Relaxed structures from a DFT study of interstitial H at the perfect screw dislocation in Si (Fd-3m)

They can include metastable forms and reference structures, such as a clean host or a free molecule. Learned potentials proposed many of the starting structures, and made any amorphous part.

The defect in the dipole's cell (HSi576, charge -1, net moment 0.7 μB), relaxed in r2SCAN:
577
Lattice="20.3435 -18.8596 1.9249 19.8426 18.8596 -1.9245 0 0 15.3992" pbc="T T T"
Si 28.891 9.815 -0.961
Si 13.285 8.967 -0.688
Si 26.658 9.071 -0.734
Si 13.279 6.611 -0.624
Si 15.504 9.774 -0.552
Si 24.414 13.01 -0.578
Si 17.763 5.877 -0.461
Si 24.437 5.93 -0.534
Si 19.982 6.684 -0.451
Si 19.974 9.04 -0.494
Si 22.196 9.845 -0.538
Si 15.504 12.132 -0.521
Si 22.191 12.204 -0.487
Si 17.723 12.935 -0.446
Si 17.791 3.523 -0.319
Si 17.702 15.29 -0.316
Si 19.913 16.106 -0.295
Si 15.735 0.364 -0.026
Si 39.059 0.387 0.009
Si 19.852 18.458 -0.047
Si 13.57 -0.453 0.05
Si 5.598 0.443 0.08
Si 24.653 -3.499 0.402
Si 13.505 -2.811 0.361
Si 5.485 2.787 0.36
Si 34.515 3.469 0.379
Si 26.879 -2.694 0.545
Si 32.292 2.645 0.494
Si 11.32 -3.701 0.644
Si 7.717 3.51 0.61
Si 11.307 -6.02 0.717
Si 7.71 5.885 0.705
Si 29.143 -6.664 0.845
Si 30.016 6.663 0.837
Si 29.144 -9.03 0.922
Si 30.02 9.024 0.915
Si 9.056 -6.686 1.04
Si 9.926 9.018 0.972
Si 9.925 6.653 1.052
Si 31.354 -5.883 1.186
Si 27.757 3.638 1.22
Si 27.772 5.972 1.163
Si 12.161 9.765 1.19
Si 25.546 9.851 1.235
Si 31.34 -3.499 1.285
Si 14.41 5.844 1.345
Si 25.546 12.215 1.297
Si 6.766 -2.664 1.375
Si 12.204 2.679 1.351
Si 16.632 6.646 1.438
Si 23.323 6.708 1.403
Si 16.627 9.003 1.388
Si 23.319 9.065 1.37
Si 18.848 9.807 1.43
Si 14.38 12.916 1.391
Si 4.548 -3.487 1.497
Si 33.578 -2.797 1.528
Si 25.563 2.797 1.527
Si 14.425 3.486 1.493
Si 21.103 5.905 1.481
Si 18.841 12.162 1.472
Si 21.059 12.969 1.461
Si 10.286 -0.55 1.604
H 29.067 0.312 1.581
Si 18.915 2.736 1.638
Si 21.127 3.549 1.614
Si 21.032 15.323 1.6
Si 33.444 -0.455 1.801
Si 23.369 -0.378 1.923
Si 2.199 0.418 1.905
Si 12.405 0.355 1.884
Si 18.987 0.386 1.907
Si 25.546 0.447 1.862
Si 35.679 0.36 1.906
Si 16.782 -0.432 1.957
Si 6.678 -0.339 2.027
Si 19.156 -16.121 2.179
Si 21.367 -15.304 2.201
Si 21.284 -3.536 2.214
Si 16.833 -2.784 2.189
Si 21.347 -12.949 2.333
Si 19.091 -6.699 2.34
Si 14.621 -3.59 2.292
Si 23.498 -2.722 2.264
Si 35.647 2.704 2.257
Si 4.36 3.576 2.285
Si 16.878 -12.221 2.37
Si 23.566 -12.146 2.41
Si 16.874 -9.862 2.422
Si 23.566 -9.788 2.443
Si 19.097 -9.056 2.382
Si 14.632 -5.944 2.42
Si 21.31 -5.892 2.353
Si 14.654 -13.026 2.457
Si 25.792 -6.624 2.52
Si 10.155 -2.773 2.512
Si 31.155 3.47 2.549
Si 12.413 -9.092 2.619
Si 25.787 -8.981 2.581
Si 12.417 -6.743 2.629
Si 28.039 -3.482 2.6
Si 28.028 -5.854 2.712
Si 8.814 2.867 2.656
Si 31.149 5.839 2.689
Si 8.711 0.561 2.932
Si 28.894 9.825 2.894
Si 7.936 -5.867 3.031
Si 11.059 5.85 3.044
Si 32.507 -6.742 3.104
Si 28.906 2.872 3.095
Si 26.665 6.706 3.143
Si 26.664 9.067 3.134
Si 7.947 -3.498 3.152
Si 28.749 0.561 3.225
Si 11.062 3.484 3.185
Si 13.284 6.634 3.228
Si 13.28 8.995 3.162
Si 30.243 -2.753 3.253
Si 24.439 5.931 3.325
Si 15.505 9.781 3.296
Si 22.192 9.839 3.309
Si 15.5 12.138 3.326
Si 24.41 13 3.26
Si 34.71 -3.587 3.445
Si 17.756 5.87 3.386
Si 19.976 6.678 3.395
Si 19.971 9.034 3.352
Si 22.189 12.196 3.359
Si 17.719 12.941 3.403
Si 36.924 -2.783 3.548
Si 3.398 -2.717 3.478
Si 15.564 2.698 3.475
Si 17.779 3.513 3.525
Si 24.452 3.577 3.454
Si 17.698 15.297 3.534
Si 22.242 2.768 3.561
Si 19.909 16.109 3.558
Si 3.245 -0.377 3.818
Si 26.697 -0.362 3.813
Si 36.869 -0.43 3.776
Si 15.606 0.356 3.831
Si 22.296 0.417 3.829
Si 39.078 0.386 3.829
Si 19.836 18.459 3.822
Si 13.381 -0.46 3.931
Si 20.105 -0.402 3.857
Si 5.409 0.438 3.897
Si 32.489 0.359 3.871
Si 22.493 -16.092 4.1
Si 18.025 -15.346 4.135
Si 17.953 -3.569 4.129
Si 20.164 -2.754 4.109
Si 13.491 -2.804 4.21
Si 5.472 2.797 4.21
Si 34.519 3.487 4.247
Si 18.004 -12.989 4.274
Si 24.687 -12.93 4.337
Si 20.224 -12.181 4.267
Si 20.219 -9.824 4.309
Si 15.755 -6.728 4.333
Si 22.435 -6.662 4.304
Si 17.974 -5.924 4.259
Si 24.631 -3.497 4.256
Si 30.41 -0.58 4.311
Si 13.536 -12.246 4.43
Si 15.756 -9.085 4.363
Si 22.441 -9.02 4.353
Si 24.657 -5.857 4.403
Si 26.85 -2.689 4.394
Si 32.299 2.682 4.39
Si 26.91 -12.15 4.509
Si 13.537 -9.892 4.498
Si 26.912 -9.795 4.522
Si 11.26 -3.527 4.459
Si 7.657 3.684 4.496
Si 11.267 -5.902 4.553
Si 7.67 6.003 4.57
Si 29.15 -6.686 4.698
Si 30.017 6.647 4.683
Si 29.141 -9.044 4.769
Si 9.931 9.023 4.824
Si 30.019 9.012 4.76
Si 9.051 -6.67 4.898
Si 9.922 6.666 4.897
Si 31.404 -6.027 5.022
Si 27.795 5.896 5.035
Si 31.417 -3.708 5.102
Si 27.801 3.526 5.128
Si 12.164 9.766 5.067
Si 25.532 9.869 5.079
Si 25.532 12.224 5.148
Si 6.774 -2.696 5.194
Si 12.213 2.649 5.228
Si 14.408 5.832 5.192
Si 16.627 9 5.235
Si 23.313 9.068 5.22
Si 4.553 -3.503 5.334
Si 14.432 3.47 5.346
Si 21.096 5.907 5.329
Si 16.63 6.641 5.288
Si 23.314 6.711 5.252
Si 18.849 9.807 5.277
Si 18.845 12.164 5.317
Si 14.389 12.91 5.25
Si 21.065 12.973 5.307
Si 33.602 -2.811 5.381
Si 25.572 2.785 5.384
Si 21.042 15.33 5.445
Si 8.692 0.533 5.453
Si 18.905 2.737 5.484
Si 21.115 3.552 5.462
Si 33.672 -0.452 5.693
Si 6.573 -0.372 5.731
Si 18.97 0.386 5.731
Si 25.62 0.442 5.72
Si 16.78 -0.434 5.758
Si 23.417 -0.376 5.786
Si 2.199 0.417 5.8
Si 35.837 0.361 5.767
Si 12.301 0.324 5.877
Si 19.162 -16.124 6.021
Si 21.374 -15.313 6.046
Si 16.826 -2.785 6.029
Si 14.616 -3.594 6.136
Si 21.284 -3.533 6.07
Si 23.497 -2.72 6.125
Si 35.677 2.702 6.103
Si 4.357 3.575 6.14
Si 21.351 -12.958 6.18
Si 16.882 -12.212 6.224
Si 19.098 -9.051 6.234
Si 19.091 -6.696 6.194
Si 21.31 -5.889 6.206
Si 14.66 -13.016 6.321
Si 23.57 -12.155 6.259
Si 16.876 -9.855 6.275
Si 23.564 -9.8 6.292
Si 14.631 -5.949 6.261
Si 12.406 -9.091 6.441
Si 25.792 -9.02 6.425
Si 12.408 -6.733 6.43
Si 25.786 -6.658 6.364
Si 28.012 -3.517 6.427
Si 8.821 2.754 6.363
Si 31.124 3.476 6.43
Si 10.164 -2.882 6.504
Si 31.135 5.847 6.55
Si 28.013 -5.881 6.556
Si 28.89 9.816 6.738
Si 10.268 -0.576 6.781
Si 30.409 -0.618 6.77
Si 7.918 -5.863 6.888
Si 11.043 5.844 6.888
Si 32.513 -6.743 7.002
Si 7.916 -3.498 7.03
Si 30.266 -2.927 6.962
Si 11.03 3.477 7.007
Si 26.646 6.733 6.956
Si 13.288 8.961 7.011
Si 26.654 9.081 6.963
Si 28.914 2.75 7.061
Si 13.281 6.607 7.075
Si 15.506 9.77 7.147
Si 24.412 13.013 7.117
Si 17.761 5.878 7.238
Si 24.433 5.931 7.168
Si 19.979 6.686 7.247
Si 19.972 9.042 7.204
Si 22.194 9.847 7.16
Si 15.509 12.128 7.178
Si 22.189 12.206 7.211
Si 34.72 -3.596 7.3
Si 3.416 -2.717 7.319
Si 15.578 2.707 7.333
Si 24.444 3.577 7.3
Si 17.726 12.933 7.253
Si 36.929 -2.785 7.408
Si 22.232 2.769 7.405
Si 17.788 3.524 7.379
Si 17.707 15.287 7.384
Si 19.917 16.105 7.405
Si 32.436 0.318 7.592
Si 13.57 -0.452 7.749
Si 3.372 -0.374 7.676
Si 20.063 -0.403 7.697
Si 26.66 -0.38 7.724
Si 36.892 -0.436 7.674
Si 15.734 0.365 7.672
Si 22.261 0.416 7.656
Si 39.076 0.388 7.703
Si 19.858 18.457 7.653
Si 5.597 0.443 7.778
Si 22.488 -16.09 7.959
Si 18.042 -15.338 7.981
Si 17.941 -3.566 7.977
Si 20.151 -2.754 7.957
Si 28.781 0.53 7.991
Si 18.013 -12.984 8.122
Si 20.231 -12.179 8.113
Si 17.965 -5.922 8.109
Si 24.64 -3.509 8.103
Si 13.505 -2.811 8.06
Si 5.485 2.787 8.059
Si 34.529 3.472 8.084
Si 24.688 -12.93 8.196
Si 20.222 -9.824 8.157
Si 15.751 -9.082 8.215
Si 22.443 -9.021 8.201
Si 15.746 -6.725 8.184
Si 22.437 -6.665 8.153
Si 24.659 -5.867 8.247
Si 32.312 2.647 8.208
Si 13.524 -12.232 8.284
Si 13.523 -9.867 8.346
Si 11.32 -3.7 8.343
Si 26.861 -2.704 8.251
Si 7.717 3.508 8.31
Si 26.904 -12.133 8.407
Si 26.909 -9.783 8.4
Si 11.307 -6.02 8.416
Si 7.71 5.882 8.405
Si 29.15 -6.681 8.546
Si 30.014 6.672 8.538
Si 29.146 -9.043 8.622
Si 30.021 9.031 8.615
Si 9.055 -6.685 8.739
Si 9.927 9.011 8.675
Si 9.926 6.649 8.753
Si 31.376 -5.939 8.886
Si 27.75 3.683 8.926
Si 27.762 6.005 8.86
Si 12.166 9.749 8.896
Si 25.54 9.864 8.929
Si 31.38 -3.579 8.976
Si 14.409 5.845 9.048
Si 25.543 12.224 8.994
Si 6.765 -2.663 9.074
Si 12.203 2.68 9.051
Si 16.632 6.646 9.139
Si 23.317 6.713 9.102
Si 16.627 9.002 9.09
Si 23.316 9.07 9.069
Si 18.848 9.807 9.131
Si 14.387 12.906 9.094
Si 4.546 -3.484 9.194
Si 33.599 -2.812 9.228
Si 25.564 2.796 9.227
Si 14.424 3.487 9.194
Si 21.099 5.908 9.18
Si 18.841 12.162 9.174
Si 21.058 12.969 9.161
Si 10.286 -0.549 9.303
Si 18.91 2.738 9.339
Si 21.12 3.553 9.314
Si 21.031 15.323 9.302
Si 33.532 -0.464 9.51
Si 23.335 -0.381 9.624
Si 2.203 0.418 9.605
Si 12.405 0.355 9.584
Si 18.974 0.388 9.612
Si 25.502 0.437 9.555
Si 35.74 0.359 9.606
Si 16.772 -0.431 9.659
Si 6.675 -0.338 9.726
Si 19.162 -16.121 9.876
Si 21.371 -15.304 9.9
Si 21.278 -3.539 9.914
Si 16.831 -2.784 9.89
Si 21.348 -12.949 10.032
Si 19.089 -6.7 10.04
Si 14.619 -3.589 9.992
Si 23.488 -2.723 9.962
Si 35.666 2.703 9.957
Si 4.361 3.576 9.985
Si 16.882 -12.218 10.071
Si 23.566 -12.147 10.109
Si 16.875 -9.86 10.123
Si 23.566 -9.79 10.142
Si 19.097 -9.056 10.082
Si 14.632 -5.943 10.12
Si 21.307 -5.893 10.053
Si 14.66 -13.024 10.16
Si 25.792 -6.631 10.217
Si 10.156 -2.772 10.211
Si 31.159 3.49 10.243
Si 12.413 -9.089 10.318
Si 25.786 -8.986 10.28
Si 12.417 -6.74 10.328
Si 28.044 -3.5 10.285
Si 28.029 -5.868 10.406
Si 8.813 2.867 10.357
Si 31.154 5.854 10.388
Si 28.805 0.565 10.498
Si 8.71 0.561 10.631
Si 28.893 9.833 10.592
Si 7.935 -5.864 10.73
Si 11.059 5.849 10.747
Si 32.519 -6.765 10.814
Si 28.912 2.874 10.763
Si 26.65 6.742 10.831
Si 26.657 9.091 10.829
Si 7.947 -3.496 10.851
Si 30.269 -2.808 10.891
Si 11.061 3.483 10.886
Si 13.284 6.633 10.934
Si 13.279 8.995 10.873
Si 24.436 5.937 11.021
Si 15.506 9.78 11
Si 22.192 9.841 11.01
Si 15.501 12.135 11.032
Si 24.41 13 10.962
Si 34.721 -3.598 11.147
Si 24.45 3.581 11.148
Si 17.755 5.87 11.088
Si 19.975 6.679 11.097
Si 19.971 9.035 11.054
Si 22.188 12.198 11.06
Si 17.719 12.941 11.107
Si 36.932 -2.787 11.25
Si 3.398 -2.717 11.179
Si 15.563 2.699 11.176
Si 17.778 3.514 11.227
Si 17.696 15.297 11.241
Si 22.239 2.772 11.258
Si 19.908 16.109 11.262
Si 26.775 -0.337 11.425
Si 3.243 -0.377 11.521
Si 36.893 -0.434 11.486
Si 15.604 0.357 11.535
Si 22.282 0.422 11.53
Si 32.541 0.363 11.524
Si 39.094 0.386 11.535
Si 19.836 18.458 11.532
Si 13.379 -0.458 11.633
Si 20.096 -0.401 11.559
Si 5.408 0.438 11.599
Si 30.434 -0.581 11.72
Si 22.495 -16.092 11.8
Si 18.037 -15.342 11.835
Si 17.953 -3.568 11.829
Si 20.164 -2.752 11.809
Si 24.642 -3.486 11.945
Si 13.492 -2.802 11.91
Si 5.471 2.797 11.911
Si 34.53 3.491 11.94
Si 18.009 -12.986 11.975
Si 24.687 -12.93 12.037
Si 20.229 -12.178 11.967
Si 20.222 -9.82 12.009
Si 15.757 -6.725 12.032
Si 22.441 -6.657 12.002
Si 17.975 -5.923 11.959
Si 13.541 -12.238 12.129
Si 15.759 -9.081 12.063
Si 22.445 -9.016 12.052
Si 24.664 -5.849 12.098
Si 26.863 -2.664 12.064
Si 32.312 2.684 12.068
Si 26.91 -12.151 12.209
Si 13.54 -9.885 12.197
Si 26.912 -9.796 12.222
Si 11.26 -3.524 12.158
Si 7.657 3.685 12.196
Si 11.267 -5.899 12.252
Si 7.67 6.004 12.271
Si 29.15 -6.688 12.396
Si 30.02 6.663 12.376
Si 29.141 -9.046 12.469
Si 9.93 9.028 12.526
Si 30.021 9.023 12.457
Si 9.051 -6.664 12.596
Si 9.922 6.669 12.598
Si 31.404 -6.028 12.717
Si 27.79 5.931 12.704
Si 31.415 -3.71 12.786
Si 27.788 3.577 12.764
Si 12.158 9.781 12.772
Si 25.533 9.871 12.784
Si 6.775 -2.695 12.895
Si 12.213 2.649 12.929
Si 14.409 5.832 12.896
Si 16.628 9 12.938
Si 23.313 9.069 12.92
Si 25.533 12.225 12.851
Si 4.553 -3.502 13.035
Si 14.432 3.47 13.048
Si 21.097 5.908 13.03
Si 16.631 6.642 12.99
Si 23.314 6.713 12.952
Si 18.85 9.807 12.979
Si 18.845 12.164 13.02
Si 14.382 12.916 12.952
Si 21.065 12.973 13.009
Si 33.599 -2.815 13.071
Si 25.579 2.795 13.072
Si 21.042 15.329 13.148
Si 8.692 0.533 13.153
Si 18.907 2.738 13.185
Si 21.117 3.553 13.162
Si 33.67 -0.455 13.378
Si 6.573 -0.372 13.432
Si 18.973 0.387 13.437
Si 25.673 0.446 13.357
Si 16.782 -0.433 13.462
Si 23.452 -0.368 13.456
Si 2.199 0.416 13.506
Si 35.835 0.361 13.462
Si 12.301 0.324 13.579
Si 19.167 -16.124 13.723
Si 21.378 -15.312 13.747
Si 16.828 -2.783 13.73
Si 14.617 -3.592 13.836
Si 21.295 -3.527 13.767
Si 23.512 -2.711 13.817
Si 35.675 2.702 13.801
Si 4.357 3.576 13.842
Si 21.353 -12.956 13.881
Si 16.886 -12.209 13.923
Si 19.101 -9.048 13.934
Si 19.096 -6.691 13.894
Si 21.316 -5.884 13.904
Si 14.665 -13.011 14.018
Si 23.572 -12.153 13.959
Si 16.88 -9.852 13.974
Si 23.566 -9.797 13.991
Si 14.633 -5.946 13.961
Si 12.409 -9.084 14.14
Si 25.793 -9.015 14.124
Si 12.41 -6.728 14.13
Si 25.788 -6.653 14.061
Si 28.008 -3.503 14.104
Si 8.821 2.755 14.063
Si 31.142 3.496 14.1
Si 28.012 -5.869 14.248
Si 10.164 -2.881 14.204
Si 30.399 -0.594 14.181
Si 31.141 5.86 14.24
Si 10.267 -0.576 14.483
Si 7.919 -5.862 14.59
Si 30.251 -2.876 14.615
Si 11.042 5.846 14.587
Si 32.501 -6.722 14.71
Si 7.916 -3.497 14.731
Si 28.91 2.829 14.672
Si 11.029 3.478 14.707
Si 26.655 6.721 14.657
Si 34.706 -3.59 15.002
Si 3.417 -2.718 15.021
Si 15.581 2.705 15.034
Si 24.45 3.576 14.993
Si 36.918 -2.782 15.11
Si 22.239 2.768 15.101
Si 32.374 0.324 15.232
Si 22.299 0.415 15.345
Si 28.762 0.583 15.256
Si 3.374 -0.375 15.379
Si 20.089 -0.401 15.392
Si 26.659 -0.375 15.392
Si 36.867 -0.432 15.383
Si 22.489 -16.09 15.662
Si 18.041 -15.338 15.681
Si 17.947 -3.562 15.676
Si 20.16 -2.751 15.655
Si 18.013 -12.984 15.822
Si 20.231 -12.177 15.813
Si 17.969 -5.918 15.808
Si 24.689 -12.928 15.896
Si 20.224 -9.821 15.857
Si 15.754 -9.078 15.914
Si 22.446 -9.017 15.901
Si 15.749 -6.722 15.883
Si 22.442 -6.659 15.852
Si 24.665 -5.859 15.946
Si 13.529 -12.223 15.98
Si 13.526 -9.86 16.044
Si 26.905 -12.128 16.107
Si 26.909 -9.777 16.099
